Relaxed structures from a DFT study of C on Ga's site at the As core of the 90° Shockley partial in GaAs (F-43m)

They can include metastable forms and reference structures, such as a clean host or a free molecule. Learned potentials proposed many of the starting structures, and made any amorphous part.

The defect in the dipole's cell (As288CGa287, charge -1), relaxed in r2SCAN:
576
Lattice="19.6274 -19.6999 0.0151 21.968 19.6999 -0.0305 0 0 16.0337" pbc="T T T"
As 20.432 -16.826 0.027
Ga 22.722 -15.999 0.021
As 15.68 -13.533 0.024
As 22.624 -13.54 0.013
Ga 17.999 -12.71 0.022
As 10.981 -10.264 0.029
As 17.969 -10.248 0.013
Ga 13.313 -9.421 0.006
Ga 20.288 -9.432 0.008
As 20.325 -6.971 0.004
Ga 29.511 -6.229 0.006
Ga 8.594 -6.122 0.024
Ga 15.703 -6.138 0.002
As 29.762 -3.77 0.005
As 8.501 -3.664 0.025
As 36.192 -3.731 0.047
Ga 3.802 -2.872 0.026
Ga 18.196 -2.862 -0.004
As 18.534 -0.416 -0.006
As 38.173 -0.422 0.004
Ga 1.115 0.414 0.038
As 35.452 2.823 0.023
Ga 37.752 3.707 0.01
Ga 16.64 3.762 -0.006
As 30.609 6.08 0.026
As 16.706 6.199 -0.001
As 23.581 6.164 -0.009
Ga 32.945 6.94 0.015
Ga 18.999 7.004 -0.008
Ga 25.916 6.97 -0.005
As 25.946 9.433 -0.002
As 19.015 9.451 0.001
Ga 14.425 10.199 0.013
Ga 21.315 10.272 -0.006
Ga 28.275 10.25 0.012
As 21.271 12.725 -0.002
As 28.245 12.717 0
Ga 16.661 13.522 0.012
Ga 23.576 13.544 -0.005
As 23.462 15.998 -0.007
Ga 18.828 16.826 0.005
C 31.709 -3.129 0.113
As 3.454 -0.42 0.089
Ga 7.911 0.392 0.064
Ga 35.829 0.359 0.084
Ga 30.607 3.587 0.068
As 14.399 12.633 0.052
Ga 13.888 0.621 0.267
As 32.319 -1.168 0.436
Ga 11.646 0.608 1.305
Ga 12.177 -6.053 1.948
As 32.703 -3.765 1.86
As 12.241 -3.57 1.855
As 28.783 -0.485 1.912
Ga 24.335 0.427 1.916
As 10.971 2.93 1.897
Ga 8.7 7.003 1.942
As 16.981 -16.818 2.037
Ga 19.281 -15.989 2.033
As 19.172 -13.533 2.022
As 26.043 -13.512 1.99
Ga 14.469 -12.753 2.03
Ga 21.476 -12.716 2.015
As 14.466 -10.266 2.017
As 21.44 -10.259 2.008
As 28.299 -10.266 1.982
Ga 30.609 -9.527 1.994
Ga 9.818 -9.398 2.035
Ga 16.8 -9.432 2.02
Ga 23.741 -9.433 2.004
As 30.589 -7.107 1.997
As 16.841 -6.962 2.02
As 23.771 -6.98 1.998
As 9.827 -6.903 2.023
Ga 26.075 -6.176 1.989
Ga 32.836 -6.231 2.02
Ga 19.179 -6.147 2.01
As 5.019 -3.675 2.039
As 19.314 -3.686 2.011
As 26.224 -3.725 1.951
Ga 21.654 -2.853 1.992
Ga 28.54 -2.928 1.966
Ga 14.686 -2.808 1.978
Ga 35.011 -2.791 1.977
As 21.976 -0.404 1.973
Ga 17.499 0.419 2.024
Ga 39.289 0.424 2.002
As 4.237 2.867 2.01
As 17.714 2.879 1.998
As 24.638 2.874 1.974
Ga 34.18 3.528 2.029
Ga 6.491 3.747 1.966
Ga 20.018 3.708 1.995
Ga 27.016 3.658 1.979
Ga 13.213 3.821 1.966
As 34.106 6.047 2.01
As 27.092 6.131 1.992
As 13.269 6.24 1.997
As 20.123 6.164 1.997
Ga 29.448 6.922 2.034
Ga 15.57 6.997 2.007
Ga 22.434 6.992 1.996
As 15.573 9.434 2.019
As 22.466 9.45 2.001
As 29.465 9.416 2.015
Ga 17.861 10.262 2.004
Ga 24.784 10.271 2.001
As 17.816 12.709 2.009
As 24.754 12.731 2.003
Ga 20.105 13.538 2.002
Ga 27.075 13.564 2.008
As 19.988 15.986 2.002
Ga 22.271 16.818 1.998
As 21.976 19.276 2
Ga 7.341 -2.797 2.073
As 15.211 -0.397 2.057
As 34.635 -0.395 2.058
Ga 4.652 0.418 2.077
As 31.753 2.625 2.051
As 7.035 -0.343 2.21
Ga 31.144 0.163 2.192
As 11.756 -0.362 3.634
Ga 11.191 -2.752 3.917
Ga 27.664 0.388 3.876
Ga 35.923 0.415 3.917
Ga 9.859 3.8 3.926
As 9.847 6.233 3.939
As 20.439 -16.826 4.037
Ga 22.729 -16 4.033
As 15.692 -13.529 4.029
As 22.618 -13.547 4.021
Ga 18.009 -12.708 4.025
Ga 24.908 -12.726 4.009
As 10.981 -10.274 4.031
As 17.978 -10.25 4.018
As 24.862 -10.279 4.006
Ga 27.156 -9.483 3.992
Ga 13.303 -9.393 4.011
Ga 20.295 -9.434 4.012
As 27.153 -7.05 3.995
As 20.333 -6.976 4.007
As 13.323 -6.901 3.987
Ga 29.46 -6.339 3.997
Ga 15.68 -6.108 4.022
Ga 22.646 -6.148 3.999
Ga 8.671 -6.007 4.033
As 29.454 -3.929 3.98
As 22.791 -3.694 3.983
As 36.149 -3.724 3.977
As 15.782 -3.64 4.029
As 8.696 -3.498 4.04
Ga 3.776 -2.882 4.033
Ga 25.119 -2.878 3.962
Ga 18.165 -2.842 4.012
As 3.45 -0.425 4.032
As 25.359 -0.425 3.953
As 38.24 -0.417 4.027
Ga 1.133 0.418 4.018
Ga 14.055 0.397 4.045
Ga 20.87 0.428 4.009
As 28.162 2.808 3.995
As 14.286 2.872 3.954
As 21.153 2.88 3.995
As 35.458 2.855 4.037
As 7.575 2.995 3.995
Ga 16.578 3.694 3.998
Ga 23.488 3.706 3.983
Ga 37.763 3.715 4.007
As 30.616 6.029 4.041
As 16.677 6.152 4.008
As 23.594 6.168 3.994
Ga 32.945 6.927 4.009
Ga 12.137 7.02 3.999
Ga 18.976 6.977 4.001
Ga 25.929 6.984 3.991
As 12.125 9.447 4.003
As 19 9.43 4.005
As 25.967 9.455 4
Ga 14.414 10.26 4.003
Ga 21.301 10.26 4.005
Ga 28.303 10.291 4.009
As 14.381 12.709 4.013
As 21.258 12.713 4.008
As 28.303 12.778 4.006
Ga 16.664 13.536 4.005
Ga 23.562 13.534 4.005
As 23.443 15.987 4.005
Ga 18.805 16.826 3.988
Ga 31.656 -3.02 4.081
As 18.522 -0.397 4.068
Ga 30.614 3.509 4.053
Ga 8.072 0.605 4.296
As 31.205 -0.633 4.644
Ga 10.311 0.598 5.331
As 28.905 -0.619 5.717
As 34.874 -0.448 5.94
As 10.943 2.923 5.907
As 16.975 -16.821 6.048
Ga 19.278 -15.993 6.044
As 19.168 -13.536 6.034
As 26.044 -13.507 6.027
Ga 14.511 -12.702 6.029
Ga 21.473 -12.721 6.027
As 21.433 -10.263 6.02
As 28.307 -10.26 5.996
As 14.486 -10.233 6.013
Ga 30.606 -9.476 6.021
Ga 9.818 -9.402 6.032
Ga 16.817 -9.421 6.02
Ga 23.734 -9.441 6.008
As 16.857 -6.96 6.011
As 23.758 -6.99 6.006
As 30.604 -7.048 6.023
As 9.827 -6.908 6.034
Ga 26.063 -6.198 6
Ga 12.174 -6.054 6.011
Ga 19.19 -6.147 6.01
As 26.145 -3.752 5.993
As 4.989 -3.705 6.031
As 19.329 -3.691 5.999
As 12.23 -3.566 6.009
Ga 28.445 -3.01 5.964
Ga 21.67 -2.861 5.99
Ga 35.083 -2.909 6.015
Ga 7.298 -2.817 6.024
As 21.985 -0.412 6.002
Ga 24.303 0.435 5.971
Ga 39.344 0.429 6.016
As 4.233 2.873 6.027
As 17.693 2.878 6.008
As 24.627 2.88 5.99
Ga 13.232 3.717 5.967
Ga 20.011 3.698 5.997
Ga 26.991 3.689 5.972
Ga 34.259 3.687 6.041
Ga 6.498 3.751 6.025
As 13.256 6.168 5.986
As 20.117 6.159 6.005
As 27.083 6.15 5.998
As 34.158 6.151 6.021
Ga 29.44 6.935 6.017
Ga 8.708 7 5.961
Ga 15.543 6.994 6.002
Ga 22.432 6.982 5.999
As 15.551 9.445 6.011
As 22.46 9.44 6.008
As 29.463 9.423 6.012
Ga 17.851 10.251 6.005
Ga 24.779 10.256 6.005
As 17.81 12.697 6.002
As 24.741 12.715 6.009
Ga 20.098 13.539 6.011
Ga 27.061 13.54 6.005
As 19.97 15.99 6.001
Ga 22.264 16.822 6.009
As 22.04 19.287 6.024
Ga 32.892 -6.248 6.062
As 32.859 -3.82 6.07
Ga 14.644 -2.779 6.057
As 6.753 -0.405 6.103
Ga 4.472 0.408 6.072
Ga 17.324 0.429 6.066
As 31.931 2.795 6.111
As 14.933 -0.328 6.195
Ga 32.617 0.414 6.358
As 10.201 -0.39 7.641
Ga 27.894 0.412 7.837
Ga 10.813 -2.778 7.917
As 25.499 -0.419 7.91
Ga 35.934 0.383 7.942
Ga 9.873 3.769 7.926
Ga 22.725 -15.998 8.043
As 15.682 -13.531 8.041
As 22.625 -13.539 8.032
Ga 18.002 -12.709 8.038
Ga 24.906 -12.681 8.019
As 10.982 -10.253 8.044
As 17.97 -10.247 8.03
As 24.877 -10.237 8.014
Ga 13.315 -9.416 8.021
Ga 20.288 -9.432 8.024
Ga 27.18 -9.439 7.999
As 20.325 -6.972 8.02
As 27.2 -6.992 8.006
As 13.356 -6.942 7.995
Ga 22.642 -6.15 8.012
Ga 29.502 -6.202 8.02
Ga 8.593 -6.122 8.039
Ga 15.706 -6.137 8.019
As 36.197 -3.775 8.024
As 8.501 -3.664 8.041
As 15.841 -3.68 8.011
As 22.77 -3.69 8.006
As 29.568 -3.748 8.007
Ga 18.204 -2.863 8.012
Ga 25.088 -2.86 7.988
As 18.536 -0.417 8.01
As 38.239 -0.429 8.013
Ga 20.855 0.427 7.988
As 35.452 2.826 8.041
As 7.631 2.875 8.005
As 21.143 2.878 8.002
As 28.194 2.85 7.956
As 14.361 3.005 8.003
Ga 23.478 3.707 7.994
Ga 37.762 3.709 8.029
Ga 16.636 3.775 8.009
As 30.61 6.092 8.03
As 9.84 6.204 7.959
As 16.698 6.217 8.012
As 23.583 6.163 8.005
Ga 12.136 6.984 7.986
Ga 18.995 7.013 8.009
Ga 25.918 6.969 8.007
Ga 32.945 6.956 8.021
As 12.129 9.414 7.994
As 25.946 9.431 8.013
As 19.004 9.461 8.018
Ga 14.417 10.234 8.03
Ga 28.278 10.243 8.02
Ga 21.307 10.275 8.013
As 21.259 12.728 8.02
As 28.245 12.712 8.014
Ga 16.672 13.489 8.014
Ga 23.568 13.543 8.016
As 23.445 15.996 8.02
Ga 18.827 16.805 8.022
As 20.438 -16.827 8.053
Ga 3.792 -2.874 8.05
As 3.471 -0.42 8.126
Ga 1.142 0.415 8.089
Ga 7.911 0.393 8.083
Ga 30.607 3.603 8.06
As 14.385 12.674 8.067
Ga 31.875 -3.006 8.188
Ga 13.89 0.622 8.284
As 32.447 -0.624 8.668
Ga 11.646 0.609 9.32
As 34.697 -0.601 9.81
As 12.243 -3.569 9.871
As 28.765 -0.472 9.908
Ga 24.328 0.426 9.928
As 10.972 2.931 9.912
As 19.169 -13.534 10.041
As 26.045 -13.51 10.008
Ga 14.471 -12.747 10.044
Ga 21.474 -12.717 10.033
As 14.467 -10.262 10.034
As 21.437 -10.26 10.026
As 28.302 -10.262 9.999
Ga 30.609 -9.51 10.008
Ga 16.801 -9.432 10.037
Ga 23.738 -9.434 10.021
As 30.6 -7.085 10.01
As 16.842 -6.962 10.038
As 23.767 -6.981 10.015
As 9.828 -6.901 10.039
Ga 26.071 -6.174 10.005
Ga 12.178 -6.052 9.965
Ga 19.18 -6.148 10.028
As 19.319 -3.687 10.032
As 26.17 -3.718 9.996
Ga 21.662 -2.854 10.015
Ga 28.472 -2.928 9.999
Ga 14.689 -2.807 9.994
As 21.973 -0.405 9.989
Ga 17.5 0.422 10.039
Ga 39.266 0.426 10.038
As 4.242 2.867 10.031
As 17.715 2.882 10.009
As 24.64 2.872 9.989
Ga 34.16 3.566 10.034
Ga 6.494 3.749 9.985
Ga 20.018 3.711 10.009
Ga 27.018 3.66 9.993
Ga 13.214 3.823 9.982
As 27.092 6.131 10.006
As 34.101 6.071 10.021
As 13.269 6.242 10.011
As 20.122 6.168 10.012
Ga 29.445 6.928 10.046
Ga 8.702 7.007 9.96
Ga 15.565 7.014 10.024
Ga 22.435 6.991 10.011
As 22.464 9.45 10.016
As 29.465 9.419 10.028
As 15.56 9.456 10.044
Ga 17.853 10.266 10.03
Ga 24.784 10.268 10.017
As 17.801 12.714 10.043
As 24.752 12.729 10.02
Ga 20.092 13.536 10.029
Ga 27.075 13.559 10.024
As 19.953 15.986 10.046
Ga 22.248 16.814 10.029
As 21.956 19.273 10.035
As 16.981 -16.818 10.058
Ga 19.285 -15.988 10.054
Ga 9.818 -9.394 10.052
Ga 32.877 -6.282 10.125
As 5.018 -3.679 10.056
Ga 35.084 -3.017 10.058
Ga 7.341 -2.799 10.09
As 15.213 -0.396 10.073
Ga 4.662 0.418 10.108
As 31.707 2.767 10.124
As 7.042 -0.344 10.232
As 32.832 -3.859 10.269
Ga 31.018 0.389 10.356
As 11.758 -0.362 11.65
Ga 11.193 -2.752 11.932
Ga 27.642 0.396 11.885
Ga 9.86 3.798 11.943
As 15.673 -13.545 12.046
As 22.616 -13.548 12.038
Ga 17.996 -12.72 12.043
Ga 24.906 -12.727 12.026
As 10.981 -10.269 12.05
As 17.97 -10.259 12.036
As 24.86 -10.28 12.022
Ga 27.154 -9.485 12.007
Ga 13.303 -9.391 12.03
Ga 20.289 -9.439 12.03
As 27.148 -7.052 12.01
As 20.33 -6.98 12.026
As 13.324 -6.9 12.005
Ga 29.455 -6.346 12.01
Ga 22.644 -6.15 12.019
Ga 15.68 -6.108 12.039
As 29.447 -3.935 11.99
As 22.788 -3.695 12.02
As 15.782 -3.64 12.046
Ga 3.775 -2.883 12.049
Ga 25.114 -2.877 12.018
Ga 18.165 -2.842 12.029
As 25.344 -0.422 11.971
As 38.057 -0.424 11.979
Ga 1.119 0.415 12.045
Ga 20.871 0.428 12.027
Ga 35.671 0.409 11.989
As 28.15 2.818 12.022
As 14.287 2.872 11.969
As 21.153 2.88 12.009
As 35.407 2.855 12.035
As 7.578 2.993 12.013
Ga 16.579 3.693 12.009
Ga 23.489 3.705 11.999
Ga 37.746 3.695 12.02
As 9.846 6.23 11.956
As 16.678 6.15 12.017
As 23.595 6.166 12.009
Ga 32.942 6.934 12.035
Ga 12.136 7.015 12.013
Ga 18.976 6.978 12.018
Ga 25.93 6.982 12.01
As 12.123 9.44 12.015
As 18.998 9.433 12.026
As 25.968 9.453 12.016
Ga 21.3 10.259 12.023
Ga 28.303 10.29 12.026
As 21.256 12.713 12.028
As 28.305 12.776 12.021
Ga 23.562 13.532 12.023
As 23.442 15.985 12.023
As 20.441 -16.827 12.055
Ga 22.731 -16 12.051
Ga 8.672 -6.008 12.051
As 36.122 -3.734 12.141
As 8.699 -3.5 12.055
As 3.441 -0.427 12.053
As 18.522 -0.397 12.083
Ga 14.056 0.397 12.06
Ga 30.58 3.585 12.14
As 30.599 6.079 12.08
Ga 14.416 10.237 12.064
As 14.38 12.679 12.122
Ga 16.654 13.521 12.06
Ga 18.772 16.821 12.054
Ga 31.633 -3.038 12.302
Ga 8.078 0.604 12.315
As 31.136 -0.629 12.641
Ga 10.315 0.597 13.349
As 28.869 -0.625 13.731
As 10.945 2.921 13.924
As 26.041 -13.511 14.043
Ga 21.467 -12.724 14.043
As 21.431 -10.266 14.037
As 28.299 -10.271 14.012
As 14.48 -10.243 14.031
Ga 30.601 -9.507 14.035
Ga 16.811 -9.427 14.038
Ga 23.733 -9.442 14.025
As 30.578 -7.084 14.038
As 16.853 -6.965 14.028
As 23.759 -6.989 14.025
Ga 26.065 -6.199 14.019
Ga 12.174 -6.055 14.029
Ga 19.187 -6.149 14.028
As 26.189 -3.753 14.04
As 4.995 -3.707 14.042
As 19.322 -3.692 14.02
As 12.229 -3.566 14.026
Ga 28.51 -3.03 14.011
Ga 21.661 -2.86 14.016
Ga 7.303 -2.818 14.038
As 21.985 -0.412 14.022
Ga 24.303 0.44 13.997
Ga 39.219 0.417 14.007
As 4.234 2.871 14.042
As 17.694 2.875 14.021
As 24.62 2.884 14.011
Ga 6.498 3.748 14.041
Ga 13.234 3.714 13.983
Ga 20.012 3.696 14.012
Ga 26.982 3.689 14.004
As 34.144 6.126 14.039
As 13.257 6.163 14.001
As 20.119 6.156 14.019
As 27.08 6.152 14.022
Ga 8.704 6.992 13.977
Ga 15.552 6.967 14.023
Ga 22.433 6.979 14.015
As 15.569 9.41 14.042
As 22.464 9.437 14.022
As 29.459 9.436 14.04
Ga 17.857 10.25 14.033
Ga 24.782 10.254 14.022
As 17.813 12.7 14.047
As 24.746 12.713 14.023
Ga 20.099 13.541 14.032
Ga 27.064 13.539 14.02
As 19.982 15.996 14.032
Ga 22.269 16.828 14.024
As 21.958 19.287 14.014
As 16.958 -16.823 14.058
Ga 19.27 -16 14.055
As 19.16 -13.541 14.05
Ga 14.497 -12.717 14.051
Ga 9.819 -9.402 14.054
As 9.828 -6.908 14.052
Ga 14.642 -2.779 14.073
As 6.755 -0.407 14.117
As 34.727 -0.423 14.052
Ga 4.475 0.407 14.085
Ga 17.325 0.428 14.082
Ga 34.212 3.651 14.079
Ga 29.431 6.954 14.061
Ga 32.84 -6.253 14.157
Ga 34.957 -2.863 14.171
As 14.932 -0.328 14.212
As 31.886 2.757 14.153
As 32.683 -3.792 14.429
Ga 32.389 0.312 14.468
As 10.202 -0.391 15.657
Ga 10.813 -2.778 15.934
As 25.506 -0.419 15.932
Ga 27.905 0.408 15.879
Ga 9.873 3.766 15.943
Ga 24.905 -12.682 16.035
As 24.878 -10.237 16.031
Ga 27.183 -9.44 16.015
As 27.2 -6.989 16.023
As 13.354 -6.945 16.012
Ga 22.643 -6.149 16.03
As 15.835 -3.681 16.028
As 22.776 -3.689 16.024
Ga 25.097 -2.86 16.012
Ga 20.855 0.428 16.008
As 28.191 2.847 15.982
As 7.631 2.873 16.021
As 21.14 2.878 16.021
As 14.361 3.003 16.021
Ga 23.473 3.709 16.016
As 9.839 6.199 15.976
Ga 12.137 6.974 16.003
As 12.129 9.403 16.011
